Relaxed point defects in Ca3MgO4 (Cmmm)

Each is one defect in a periodic cell, named by the atoms that it adds and removes. Nearby atoms may have rearranged, and its site needn't be the most stable one. Unless it was free, the lattice is the bulk crystal's, which may come from another functional.

Ir in place of one Mg atom (Ca27IrMg8O36, charge +1), loosely relaxed in r2SCAN:
72
Lattice="0 9.3293 -3.3015 0 0 -9.9046 -9.9036 4.6647 0" pbc="T T T"
Ca -1.648 6.995 -11.56
O -8.334 9.327 -11.561
O -4.865 9.328 -11.559
O -1.735 9.327 -11.561
Ca -8.251 11.657 -11.553
Ca -4.947 11.657 -11.555
O -3.31 2.269 -9.91
Ir -6.601 4.664 -9.909
Ca -3.315 4.663 -9.909
Mg -0.001 4.663 -9.906
O -6.601 6.87 -9.909
O -9.888 7.059 -9.909
O -3.31 7.06 -9.91
Ca -6.601 9.349 -9.905
Mg -3.307 9.325 -9.909
Ca -0.017 9.329 -9.895
O -9.898 11.597 -9.913
O -6.599 11.728 -9.91
Ca -1.648 2.33 -8.264
O -8.081 4.662 -8.271
O -5.12 4.663 -8.27
O -1.565 4.664 -8.261
Ca -8.252 6.998 -8.252
Ca -4.948 6.998 -8.253
Ca -1.649 6.994 -8.259
O -8.348 9.32 -8.264
O -4.852 9.321 -8.264
O -1.737 9.329 -8.26
Ca -8.253 11.653 -8.257
Ca -4.946 11.653 -8.257
O -3.301 2.266 -6.612
Mg -6.601 4.673 -6.569
Ca -3.28 4.662 -6.595
O -6.6 6.917 -6.608
O -9.899 7.064 -6.612
O -3.302 7.062 -6.61
Mg -9.897 9.329 -6.61
Ca -6.6 9.33 -6.607
Mg -3.299 9.328 -6.605
Ca -0.017 9.329 -6.621
O -9.898 11.593 -6.604
O -6.6 11.739 -6.607
Ca -1.648 2.332 -4.955
O -8.148 4.661 -4.956
O -5.053 4.661 -4.957
O -1.561 4.665 -4.956
Ca -8.255 6.999 -4.958
Ca -4.946 6.999 -4.957
Ca -1.646 6.998 -4.955
O -4.851 9.331 -4.951
O -1.73 9.327 -4.952
Ca -8.249 11.656 -4.964
Ca -4.95 11.655 -4.963
O -8.346 9.332 -4.949
O -3.301 2.263 -3.301
Mg -6.598 4.661 -3.348
Ca -3.278 4.664 -3.318
O -6.601 6.929 -3.304
O -9.897 7.058 -3.301
O -3.302 7.061 -3.302
Mg -9.894 9.335 -3.304
Ca -6.596 9.31 -3.31
Mg -3.295 9.328 -3.308
O -9.888 11.591 -3.305
O -6.6 11.787 -3.305
Ca -1.646 2.33 -1.652
O -1.562 4.662 -1.652
Ca -8.254 6.998 -1.661
Ca -4.948 7 -1.66
O -8.082 4.664 -1.642
O -5.119 4.664 -1.643
Ca -9.886 4.664 -0.003

Ir in place of one Mg atom (Ca27IrMg8O36, charge +3, atomic moments summing to 1.9 μB), loosely relaxed in r2SCAN:
72
Lattice="0 9.3293 -3.3015 0 0 -9.9046 -9.9036 4.6647 0" pbc="T T T"
Ca -1.647 6.997 -11.56
O -8.305 9.327 -11.56
O -4.894 9.328 -11.56
O -1.745 9.329 -11.555
Ca -8.288 11.635 -11.531
Ca -4.912 11.635 -11.532
O -3.323 2.267 -9.909
Ir -6.599 4.666 -9.911
Ca -3.241 4.661 -9.909
O -6.601 6.644 -9.908
O -9.876 7.056 -9.909
O -3.321 7.056 -9.91
Mg -9.9 9.322 -9.893
Mg -3.304 9.319 -9.895
Ca -0.051 9.327 -9.879
Ca -6.6 9.416 -9.903
O -9.895 11.608 -9.913
O -6.599 11.75 -9.927
O -8.013 4.662 -8.375
O -5.188 4.663 -8.374
Ca -1.649 2.329 -8.263
O -1.553 4.664 -8.252
Ca -1.645 6.99 -8.26
O -8.334 9.318 -8.28
O -4.867 9.318 -8.279
O -1.749 9.329 -8.257
Ca -8.254 11.659 -8.253
Ca -8.284 7.024 -8.224
Ca -4.914 7.025 -8.225
O -3.304 2.279 -6.614
Ca -3.248 4.662 -6.578
Mg 0 4.662 -6.611
O -6.599 6.895 -6.624
O -9.899 7.051 -6.612
O -3.302 7.05 -6.611
Ca -6.601 9.329 -6.606
Mg -3.295 9.327 -6.605
Ca -0.048 9.327 -6.638
O -9.897 11.604 -6.603
O -6.6 11.76 -6.59
Mg -6.602 4.675 -6.522
Ca -4.943 2.33 -4.951
Ca -1.65 2.333 -4.955
O -8.146 4.663 -4.956
O -5.054 4.663 -4.957
O -1.548 4.665 -4.959
Ca -8.257 6.996 -4.964
Ca -4.944 6.996 -4.962
Ca -1.649 7.004 -4.954
O -1.742 9.33 -4.962
Ca -8.283 11.63 -4.99
Ca -4.917 11.632 -4.989
O -8.334 9.337 -4.935
O -4.865 9.337 -4.936
Mg -6.598 4.654 -3.391
O -3.302 2.273 -3.3
Ca -3.244 4.661 -3.337
O -6.601 6.906 -3.288
O -9.894 7.044 -3.301
O -3.305 7.046 -3.301
Ca -6.599 9.242 -3.313
Mg -9.898 9.337 -3.318
Mg -3.299 9.331 -3.321
Ca -0.056 9.328 -3.304
O -9.877 11.596 -3.306
O -6.6 12.017 -3.305
Ca -1.646 2.336 -1.652
O -1.552 4.666 -1.658
Ca -8.289 7.02 -1.683
Ca -4.911 7.02 -1.683
O -8.014 4.664 -1.539
O -5.184 4.665 -1.539

Ir in place of one Mg atom (Ca27IrMg8O36, charge -1), relaxed in r2SCAN:
72
Lattice="0 9.3293 -3.3015 0 0 -9.9046 -9.9036 4.6647 0" pbc="T T T"
Ca -1.648 6.984 -11.559
O -8.449 9.318 -11.561
O -4.75 9.318 -11.558
O -1.711 9.316 -11.567
Ca -8.2 11.661 -11.64
Ca -4.998 11.66 -11.639
Ca -4.999 6.976 -11.479
O -3.299 2.27 -9.914
Ca -9.843 4.654 -9.907
Ir -6.601 4.652 -9.909
Ca -3.357 4.656 -9.91
O -9.9 7.04 -9.904
O -3.296 7.046 -9.903
O -6.6 7.462 -9.921
Mg -9.896 9.339 -9.934
Mg -3.321 9.338 -9.934
Ca -6.605 9.532 -9.932
O -9.887 11.588 -9.925
O -6.6 11.861 -9.911
Ca -9.892 13.986 -9.928
Ca -1.645 2.323 -8.267
O -8.105 4.677 -8.252
O -5.094 4.677 -8.252
O -1.572 4.655 -8.27
Ca -8.19 7.024 -8.32
Ca -5.011 7.023 -8.32
Ca -1.651 6.985 -8.262
O -1.714 9.321 -8.263
O -8.388 9.37 -8.222
O -4.812 9.369 -8.226
Ca -8.267 11.679 -8.244
O -3.308 2.257 -6.623
Mg -6.598 4.651 -6.619
Ca -3.303 4.655 -6.627
O -6.6 6.904 -6.603
O -3.302 7.048 -6.629
O -9.898 7.051 -6.626
Mg -9.869 9.319 -6.608
Ca -6.6 9.317 -6.608
Mg -3.331 9.319 -6.605
O -9.897 11.588 -6.586
O -6.6 11.73 -6.611
Ca -9.897 13.983 -6.587
Ca -1.648 2.32 -4.957
O -1.582 4.649 -4.953
O -8.176 4.654 -4.953
O -5.025 4.653 -4.958
Ca -8.266 6.958 -4.97
Ca -4.932 6.957 -4.972
Ca -1.645 6.985 -4.953
O -8.387 9.268 -4.989
O -4.811 9.267 -4.992
Ca -4.934 2.349 -4.944
O -1.724 9.314 -4.943
Ca -8.189 11.613 -4.894
Ca -5.008 11.613 -4.895
O -3.302 2.258 -3.287
Mg -6.602 4.655 -3.296
Ca -3.308 4.652 -3.288
O -6.599 6.775 -3.305
O -0.001 6.924 -3.312
O -3.312 7.05 -3.289
O -9.892 7.051 -3.291
Ca -6.595 9.104 -3.282
Mg -9.879 9.303 -3.281
Mg -3.302 9.298 -3.282
O -6.598 11.173 -3.295
O -8.107 4.63 -1.661
O -5.096 4.63 -1.662
Ca -1.65 2.317 -1.647
O -1.585 4.654 -1.649
Ca -8.202 6.976 -1.576

Ir in place of one Mg atom (Ca27IrMg8O36, charge -3), loosely relaxed in r2SCAN:
72
Lattice="0 9.3293 -3.3015 0 0 -9.9046 -9.9036 4.6647 0" pbc="T T T"
Ca -0.015 9.315 -13.066
O -8.38 9.315 -11.551
Ca -8.226 11.699 -11.604
Ca -1.672 6.962 -11.52
O -4.803 9.316 -11.545
O -1.794 9.306 -11.478
O -3.288 2.223 -9.873
O -0.018 2.402 -9.869
O -0.015 6.892 -9.887
O -3.29 7.061 -9.873
Mg -9.867 9.302 -9.917
Mg -3.34 9.303 -9.913
Ca -6.602 9.443 -9.935
O -6.601 11.831 -9.915
Ca -3.294 4.641 -9.771
O -6.601 7.318 -9.843
Ca -0.054 9.307 -9.826
Ca -4.978 2.37 -8.302
Ca -8.223 6.953 -8.304
Ca -4.982 6.953 -8.304
O -8.404 9.322 -8.251
O -4.801 9.321 -8.251
Ca -8.263 11.65 -8.25
Ca -1.655 2.316 -8.222
O -1.514 4.649 -8.179
Ca -1.659 6.976 -8.232
O -1.788 9.319 -8.211
Ca -4.939 11.649 -8.249
O -8.327 4.662 -7.992
O -4.875 4.663 -7.993
Mg -6.601 4.656 -6.798
O -6.6 11.469 -6.738
O -3.29 2.235 -6.583
O -0.024 2.404 -6.596
O -6.599 6.846 -6.625
O -0.009 6.909 -6.607
O -3.265 7.078 -6.592
Mg -9.874 9.336 -6.603
Ca -6.603 9.262 -6.634
Mg -3.336 9.334 -6.59
Ca -0.088 9.327 -6.564
Ca -3.245 4.659 -6.523
Ca -8.289 7.001 -4.991
Ca -4.901 7.001 -4.989
O -8.373 9.302 -4.991
O -4.833 9.302 -4.994
Ca -1.649 2.324 -4.934
O -8.213 4.664 -4.891
O -4.983 4.663 -4.891
O -1.495 4.665 -4.917
Ca -1.602 7.018 -4.923
O -1.831 9.328 -4.905
Ca -8.174 11.696 -4.95
Mg -6.597 4.813 -3.671
O -6.597 6.972 -3.475
O -3.277 2.243 -3.304
O -0.006 2.414 -3.301
Ca -3.197 4.656 -3.267
O -0.011 6.89 -3.263
O -3.284 7.077 -3.304
Ca -6.595 9.234 -3.311
Mg -9.853 9.323 -3.258
Mg -3.332 9.326 -3.29
O -6.6 11.361 -3.231
Ca -5.018 2.367 -1.651
Ca -1.651 2.32 -1.615
O -8.652 4.643 -1.584
O -4.549 4.645 -1.6
O -1.465 4.644 -1.604
Ca -8.195 6.914 -1.619
Ca -5.009 6.915 -1.623
Ir -6.599 4.639 -1.202

Ir in place of one Mg atom (Ca27IrMg8O36, charge -2, atomic moments summing to 1 μB), loosely relaxed in r2SCAN:
72
Lattice="0 9.3293 -3.3015 0 0 -9.9046 -9.9036 4.6647 0" pbc="T T T"
Ca -0.058 9.316 -13.078
O -8.39 9.319 -11.551
Ca -8.232 11.691 -11.6
Ca -4.989 6.965 -11.522
Ca -1.664 6.968 -11.523
O -4.805 9.319 -11.549
O -1.79 9.308 -11.483
O -3.287 2.228 -9.881
O -0.017 2.399 -9.878
O -0.011 6.892 -9.89
O -3.286 7.058 -9.878
O -6.601 7.314 -9.856
Mg -9.865 9.312 -9.909
Mg -3.335 9.314 -9.907
Ca -6.599 9.449 -9.93
O -6.601 11.842 -9.917
Ca -3.243 4.644 -9.781
Ca -0.047 9.31 -9.831
Ca -4.97 2.361 -8.297
Ca -8.229 6.965 -8.3
Ca -4.974 6.965 -8.301
Ca -8.267 11.652 -8.251
Ca -4.935 11.653 -8.251
Ca -1.652 2.317 -8.22
O -1.515 4.651 -8.181
Ca -1.651 6.983 -8.228
O -8.393 9.328 -8.25
O -4.805 9.328 -8.249
O -1.776 9.321 -8.201
O -8.329 4.663 -8.042
O -4.87 4.664 -8.043
Mg -6.6 4.656 -6.842
O -6.6 11.511 -6.714
O -3.29 2.234 -6.585
O -0.021 2.406 -6.596
O -6.599 6.841 -6.625
O -0.003 6.913 -6.592
O -3.271 7.077 -6.596
Mg -9.876 9.328 -6.606
Ca -6.601 9.267 -6.638
Mg -3.329 9.326 -6.596
Ca -0.078 9.324 -6.564
Ca -3.25 4.657 -6.527
Ca -8.29 6.998 -4.991
Ca -4.903 6.998 -4.99
O -8.372 9.297 -4.989
O -4.832 9.297 -4.989
Ca -1.65 2.324 -4.931
O -8.223 4.662 -4.883
O -4.974 4.662 -4.883
O -1.509 4.661 -4.902
Ca -1.62 7.004 -4.925
O -1.801 9.323 -4.899
Ca -8.194 11.646 -4.942
Ca -5 11.647 -4.944
Mg -6.598 4.802 -3.712
O -6.598 6.934 -3.446
O -3.286 2.248 -3.293
O 0 2.406 -3.292
Ca -3.213 4.656 -3.265
O -0.011 6.896 -3.275
O -3.294 7.071 -3.293
Ca -6.599 9.22 -3.308
Mg -9.867 9.321 -3.262
Mg -3.329 9.323 -3.283
O -6.599 11.355 -3.24
Ca -1.651 2.319 -1.621
O -8.564 4.643 -1.559
O -4.637 4.644 -1.566
O -1.498 4.646 -1.601
Ca -8.214 6.964 -1.616
Ir -6.6 4.632 -1.174

Ir in place of one Mg atom (Ca27IrMg8O36, atomic moments summing to 1 μB), relaxed in r2SCAN:
72
Lattice="0 9.3293 -3.3015 0 0 -9.9046 -9.9036 4.6647 0" pbc="T T T"
Ca -1.647 6.986 -11.56
O -8.398 9.318 -11.562
O -4.801 9.319 -11.558
O -1.724 9.319 -11.563
Ca -8.231 11.648 -11.593
Ca -4.967 11.649 -11.591
Ca -4.969 6.989 -11.526
O -3.304 2.266 -9.913
Ir -6.6 4.654 -9.909
Ca -3.328 4.654 -9.907
Mg -0.001 4.666 -9.922
O -9.895 7.04 -9.906
O -3.3 7.044 -9.907
O -6.601 7.218 -9.911
Mg -3.311 9.33 -9.923
Ca -6.602 9.413 -9.915
O -9.892 11.582 -9.92
O -6.601 11.788 -9.909
Ca -9.902 13.982 -9.912
Ca -1.649 2.326 -8.266
O -8.099 4.663 -8.259
O -5.102 4.664 -8.258
O -1.569 4.656 -8.265
Ca -8.226 7.01 -8.28
Ca -4.974 7.009 -8.282
Ca -1.647 6.985 -8.261
O -1.721 9.321 -8.261
Ca -8.262 11.666 -8.25
O -8.37 9.343 -8.24
O -4.83 9.342 -8.242
O -3.304 2.251 -6.616
Mg -6.599 4.644 -6.593
Ca -3.295 4.653 -6.613
O -6.6 6.905 -6.604
O -9.9 7.051 -6.619
O -3.3 7.052 -6.621
Mg -9.881 9.318 -6.609
Ca -6.6 9.318 -6.607
Mg -3.319 9.318 -6.606
Ca -0.002 9.318 -6.603
O -9.899 11.583 -6.593
O -6.6 11.73 -6.61
Ca -1.649 2.322 -4.957
O -8.159 4.655 -4.955
O -5.04 4.653 -4.958
O -1.575 4.652 -4.954
Ca -8.26 6.974 -4.964
Ca -4.938 6.972 -4.965
Ca -1.648 6.988 -4.953
O -8.37 9.295 -4.972
O -4.828 9.294 -4.975
Ca -4.94 2.334 -4.95
O -1.727 9.316 -4.949
Ca -8.225 11.627 -4.933
Ca -4.974 11.627 -4.934
O -3.3 2.254 -3.294
Mg -6.6 4.662 -3.321
Ca -3.296 4.653 -3.303
O -6.599 6.848 -3.306
O -9.897 7.055 -3.297
O -3.308 7.054 -3.294
Ca -6.597 9.222 -3.3
Mg -9.889 9.307 -3.292
Mg -3.294 9.305 -3.292
O -6.598 11.418 -3.304
O -9.898 11.589 -3.309
O -8.098 4.644 -1.654
O -5.1 4.644 -1.655
O -1.571 4.654 -1.652
Ca -1.649 2.318 -1.648
Ca -8.233 6.988 -1.623
Ca -9.871 4.652 -0.006

Ir in place of one Mg atom (Ca27IrMg8O36, charge +2, atomic moments summing to 1 μB), loosely relaxed in r2SCAN:
72
Lattice="0 9.3293 -3.3015 0 0 -9.9046 -9.9036 4.6647 0" pbc="T T T"
Ca -1.65 6.995 -11.557
O -8.319 9.325 -11.557
O -4.886 9.33 -11.558
O -1.745 9.33 -11.556
Ca -8.27 11.648 -11.545
Ca -4.93 11.639 -11.543
O -3.316 2.266 -9.906
Ir -6.59 4.661 -9.911
Ca -3.279 4.658 -9.92
Mg -0.001 4.661 -9.899
O -6.605 6.745 -9.909
O -9.888 7.052 -9.907
O -3.316 7.054 -9.906
Mg -3.302 9.316 -9.904
Ca -0.027 9.325 -9.89
Ca -6.606 9.373 -9.899
O -9.898 11.594 -9.911
O -6.602 11.73 -9.916
O -5.198 4.663 -8.357
Ca -1.653 2.336 -8.257
O -8.076 4.662 -8.296
O -1.568 4.667 -8.26
Ca -1.645 6.996 -8.258
O -8.348 9.319 -8.266
O -4.863 9.318 -8.271
O -1.743 9.333 -8.257
Ca -8.257 11.656 -8.25
Ca -4.948 11.655 -8.255
Ca -8.267 7.007 -8.239
Ca -4.932 7.018 -8.24
O -3.31 2.272 -6.613
Ca -3.257 4.657 -6.581
Mg -0.002 4.656 -6.612
O -6.599 6.907 -6.615
O -3.308 7.047 -6.613
O -9.898 7.063 -6.609
Ca -6.603 9.331 -6.606
Mg -3.299 9.331 -6.601
Ca -0.041 9.326 -6.631
O -9.896 11.604 -6.598
O -6.603 11.75 -6.597
Mg -6.621 4.674 -6.548
Ca -1.652 2.335 -4.957
O -5.057 4.661 -4.965
O -1.557 4.666 -4.955
Ca -8.255 6.998 -4.955
Ca -4.947 6.997 -4.957
Ca -1.65 7.003 -4.956
O -1.735 9.328 -4.952
Ca -8.271 11.635 -4.974
Ca -4.936 11.648 -4.973
O -8.146 4.663 -4.947
O -8.342 9.334 -4.942
O -4.858 9.333 -4.946
Mg -6.58 4.657 -3.369
O -3.304 2.261 -3.303
Ca -3.268 4.659 -3.325
O -6.602 6.924 -3.292
O -9.898 7.045 -3.3
O -3.302 7.054 -3.302
Mg -9.896 9.335 -3.308
Ca -6.6 9.283 -3.313
Mg -3.303 9.326 -3.313
Ca -0.021 9.324 -3.297
O -9.888 11.593 -3.305
O -6.603 11.909 -3.303
Ca -1.648 2.331 -1.653
O -1.556 4.663 -1.658
Ca -8.279 7.017 -1.672
Ca -4.93 7.005 -1.669
O -5.126 4.665 -1.621
O -8.005 4.665 -1.547

Ir in place of one Mg atom (Ca27IrMg8O36, charge +3, atomic moments summing to 1.9 μB), relaxed in HSE06:
72
Lattice="0 9.3293 -3.3015 0 0 -9.9046 -9.9036 4.6647 0" pbc="T T T"
Ca -1.648 6.996 -11.56
O -8.295 9.328 -11.561
O -4.905 9.328 -11.559
O -1.741 9.328 -11.555
Ca -8.293 11.637 -11.535
Ca -4.907 11.637 -11.533
O -3.321 2.27 -9.909
Ir -6.6 4.663 -9.91
Ca -3.24 4.663 -9.91
O -6.601 6.613 -9.909
O -9.878 7.056 -9.909
O -3.321 7.055 -9.908
Mg -9.899 9.321 -9.891
Mg -3.3 9.32 -9.893
Ca -0.055 9.326 -9.88
Ca -6.601 9.422 -9.901
O -9.892 11.612 -9.915
O -6.601 11.752 -9.929
O -8.003 4.663 -8.402
O -5.196 4.662 -8.404
Ca -1.65 2.327 -8.26
O -1.556 4.663 -8.254
Ca -1.644 6.989 -8.26
O -8.33 9.317 -8.278
O -4.873 9.317 -8.28
O -1.745 9.328 -8.256
Ca -8.257 11.661 -8.251
Ca -8.286 7.023 -8.225
Ca -4.914 7.023 -8.226
O -3.307 2.284 -6.613
Ca -3.245 4.662 -6.578
Mg -0.008 4.663 -6.609
O -6.6 6.89 -6.624
O -9.895 7.046 -6.613
O -3.304 7.047 -6.615
Ca -6.6 9.327 -6.607
Mg -3.287 9.329 -6.606
Ca -0.051 9.329 -6.637
O -9.896 11.609 -6.6
O -6.6 11.764 -6.59
Mg -6.601 4.67 -6.516
Ca -4.942 2.331 -4.95
Ca -1.648 2.331 -4.957
O -8.15 4.663 -4.957
O -5.049 4.663 -4.956
O -1.551 4.664 -4.959
Ca -8.258 6.995 -4.963
Ca -4.943 6.995 -4.963
Ca -1.652 7.003 -4.955
O -1.738 9.329 -4.961
Ca -8.286 11.633 -4.99
Ca -4.914 11.633 -4.99
O -8.328 9.339 -4.935
O -4.871 9.339 -4.937
Mg -6.599 4.656 -3.397
O -3.303 2.28 -3.3
Ca -3.241 4.664 -3.336
O -6.6 6.902 -3.286
O -9.892 7.04 -3.3
O -3.308 7.045 -3.299
Ca -6.599 9.233 -3.313
Mg -9.9 9.337 -3.322
Mg -3.3 9.335 -3.323
Ca -0.055 9.328 -3.304
O -9.879 11.599 -3.307
O -6.6 12.043 -3.305
Ca -1.646 2.335 -1.654
O -1.554 4.664 -1.66
Ca -8.292 7.019 -1.681
Ca -4.908 7.019 -1.68
O -8.004 4.665 -1.509
O -5.196 4.665 -1.512

Ir in place of one Mg atom (Ca27IrMg8O36, charge +2, atomic moments summing to 1 μB), relaxed in HSE06:
72
Lattice="0 9.3293 -3.3015 0 0 -9.9046 -9.9036 4.6647 0" pbc="T T T"
Ca -0.024 9.326 -13.196
Ca -1.649 6.996 -11.559
O -8.314 9.326 -11.56
O -4.891 9.328 -11.558
O -1.741 9.327 -11.553
Ca -4.928 11.639 -11.544
Ca -8.271 11.653 -11.544
O -3.315 2.269 -9.906
Ir -6.603 4.663 -9.909
Ca -3.276 4.662 -9.92
Mg -0.001 4.662 -9.897
O -6.602 6.723 -9.907
O -9.887 7.055 -9.91
O -3.315 7.057 -9.907
Mg -3.3 9.32 -9.902
Ca -0.027 9.326 -9.896
Ca -6.606 9.376 -9.903
O -9.898 11.599 -9.91
O -6.6 11.73 -9.918
O -5.204 4.661 -8.388
Ca -1.65 2.329 -8.261
O -8.064 4.661 -8.317
O -1.569 4.662 -8.255
Ca -1.648 6.989 -8.26
O -8.343 9.319 -8.267
O -4.869 9.317 -8.274
O -1.738 9.327 -8.256
Ca -8.256 11.657 -8.253
Ca -4.947 11.656 -8.255
Ca -8.268 7.003 -8.239
Ca -4.932 7.017 -8.239
O -3.307 2.282 -6.613
Ca -3.26 4.662 -6.581
Mg 0 4.654 -6.61
O -6.6 6.901 -6.614
O -3.305 7.045 -6.615
O -9.9 7.058 -6.609
Ca -6.602 9.325 -6.607
Mg -3.297 9.335 -6.603
Ca -0.04 9.327 -6.631
O -9.897 11.609 -6.598
O -6.604 11.748 -6.598
Mg -6.623 4.669 -6.544
Ca -1.65 2.33 -4.955
O -5.052 4.662 -4.962
O -1.56 4.662 -4.958
Ca -8.256 6.999 -4.959
Ca -4.946 6.998 -4.96
Ca -1.652 7.001 -4.952
O -1.729 9.328 -4.956
Ca -8.271 11.639 -4.974
Ca -4.935 11.652 -4.973
O -8.152 4.663 -4.947
O -8.335 9.338 -4.938
O -4.862 9.336 -4.945
Mg -6.582 4.654 -3.368
O -3.303 2.266 -3.302
Ca -3.27 4.662 -3.319
O -6.603 6.921 -3.296
O -9.894 7.041 -3.298
O -3.306 7.054 -3.301
Mg -9.902 9.336 -3.311
Ca -6.597 9.276 -3.31
Mg -3.298 9.328 -3.315
O -9.887 11.595 -3.307
O -6.602 11.931 -3.305
Ca -1.649 2.332 -1.651
O -1.559 4.663 -1.659
Ca -8.274 7.016 -1.668
Ca -4.933 7.003 -1.668
O -5.139 4.664 -1.594
O -8.002 4.664 -1.523

Ir in place of one Mg atom (Ca27IrMg8O36, charge +1), loosely relaxed in HSE06:
72
Lattice="0 9.3293 -3.3015 0 0 -9.9046 -9.9036 4.6647 0" pbc="T T T"
Ca -1.649 6.995 -11.558
O -8.33 9.33 -11.559
O -4.87 9.33 -11.557
O -1.73 9.328 -11.562
Ca -8.252 11.661 -11.555
O -3.31 2.269 -9.907
Ir -6.6 4.66 -9.907
Ca -3.31 4.664 -9.912
Mg -0.004 4.661 -9.906
O -6.6 6.851 -9.909
O -9.887 7.056 -9.91
O -3.312 7.06 -9.91
Ca -6.603 9.344 -9.906
Mg -3.303 9.326 -9.908
Ca -0.019 9.326 -9.899
O -9.897 11.599 -9.911
O -6.601 11.722 -9.908
Ca -4.949 2.332 -8.254
Ca -1.646 2.33 -8.264
O -8.077 4.665 -8.288
O -5.123 4.665 -8.288
O -1.568 4.664 -8.259
Ca -8.249 7 -8.255
Ca -4.95 6.999 -8.252
Ca -1.653 6.992 -8.263
O -8.345 9.325 -8.265
O -4.859 9.324 -8.269
O -1.732 9.329 -8.255
Ca -8.254 11.658 -8.257
Ca -4.946 11.657 -8.257
O -3.301 2.27 -6.612
Mg -6.6 4.667 -6.571
Ca -3.281 4.662 -6.596
O -6.601 6.913 -6.606
O -9.896 7.057 -6.612
O -3.3 7.058 -6.609
Mg -9.898 9.326 -6.609
Ca -6.598 9.323 -6.61
Mg -3.304 9.328 -6.606
Ca -0.012 9.326 -6.616
O -9.901 11.595 -6.606
O -6.601 11.733 -6.607
Ca -1.646 2.332 -4.958
O -8.153 4.666 -4.958
O -5.046 4.665 -4.955
O -1.564 4.664 -4.956
Ca -8.253 7.005 -4.956
Ca -4.947 7.003 -4.958
Ca -1.644 6.999 -4.953
O -1.728 9.328 -4.956
Ca -8.254 11.663 -4.962
O -8.339 9.337 -4.95
O -4.859 9.336 -4.949
O -3.298 2.266 -3.303
Mg -6.6 4.655 -3.345
Ca -3.28 4.663 -3.315
O -6.599 6.927 -3.306
O -9.898 7.053 -3.302
O -3.303 7.057 -3.303
Mg -9.891 9.331 -3.307
Ca -6.598 9.304 -3.306
Mg -3.293 9.328 -3.309
O -9.891 11.592 -3.303
O -6.601 11.8 -3.308
Ca -4.946 2.332 -1.661
O -1.564 4.663 -1.656
Ca -8.25 6.999 -1.66
Ca -4.949 6.998 -1.659
Ca -1.647 2.332 -1.648
O -8.075 4.666 -1.624
O -5.126 4.665 -1.625
Ca -9.888 4.661 -0.005

Ir in place of one Mg atom (Ca27IrMg8O36, atomic moments summing to 1 μB), relaxed in HSE06:
72
Lattice="0 9.3293 -3.3015 0 0 -9.9046 -9.9036 4.6647 0" pbc="T T T"
Ca -1.648 6.987 -11.56
O -8.394 9.319 -11.56
O -4.806 9.32 -11.56
O -1.722 9.321 -11.564
Ca -8.229 11.648 -11.592
Ca -4.968 11.649 -11.592
Ca -4.97 6.99 -11.527
O -3.304 2.264 -9.912
Ir -6.601 4.654 -9.909
Ca -3.327 4.653 -9.906
O -9.896 7.04 -9.907
O -3.301 7.044 -9.908
O -6.601 7.206 -9.911
Mg -9.902 9.331 -9.921
Mg -3.311 9.331 -9.924
Ca 0 9.316 -9.91
Ca -6.601 9.407 -9.915
O -9.893 11.585 -9.92
O -6.6 11.783 -9.91
Ca -1.647 2.327 -8.266
O -8.095 4.662 -8.276
O -5.108 4.662 -8.276
O -1.57 4.659 -8.266
Ca -8.225 7.007 -8.283
Ca -4.973 7.006 -8.284
Ca -1.648 6.99 -8.261
O -1.724 9.323 -8.26
Ca -8.26 11.664 -8.252
O -8.365 9.341 -8.241
O -4.834 9.341 -8.244
O -3.303 2.253 -6.617
Mg -6.6 4.646 -6.595
Ca -3.293 4.652 -6.612
O -6.599 6.908 -6.607
O -9.898 7.048 -6.62
O -3.302 7.049 -6.62
Mg -9.879 9.317 -6.61
Ca -6.6 9.318 -6.606
Mg -3.321 9.317 -6.605
Ca -0.003 9.317 -6.604
O -9.898 11.585 -6.594
O -6.601 11.727 -6.609
Ca -4.941 2.333 -4.95
Ca -1.648 2.323 -4.956
O -8.161 4.655 -4.955
O -5.037 4.653 -4.957
O -1.572 4.652 -4.956
Ca -8.257 6.976 -4.963
Ca -4.941 6.974 -4.964
Ca -1.647 6.984 -4.953
O -8.367 9.297 -4.97
O -4.834 9.297 -4.973
O -1.726 9.316 -4.949
Ca -8.226 11.631 -4.931
Ca -4.975 11.63 -4.932
O -3.302 2.256 -3.293
Mg -6.6 4.66 -3.318
Ca -3.295 4.652 -3.305
O -6.6 6.853 -3.304
O -9.896 7.05 -3.296
O -3.307 7.05 -3.295
Ca -6.598 9.229 -3.301
Mg -9.89 9.304 -3.291
Mg -3.295 9.303 -3.293
O -6.598 11.43 -3.303
O -9.898 11.589 -3.307
Ca -1.649 2.319 -1.649
O -8.094 4.646 -1.638
O -5.106 4.646 -1.637
O -1.574 4.654 -1.65
Ca -8.231 6.989 -1.623
Ca -9.873 4.651 -0.006
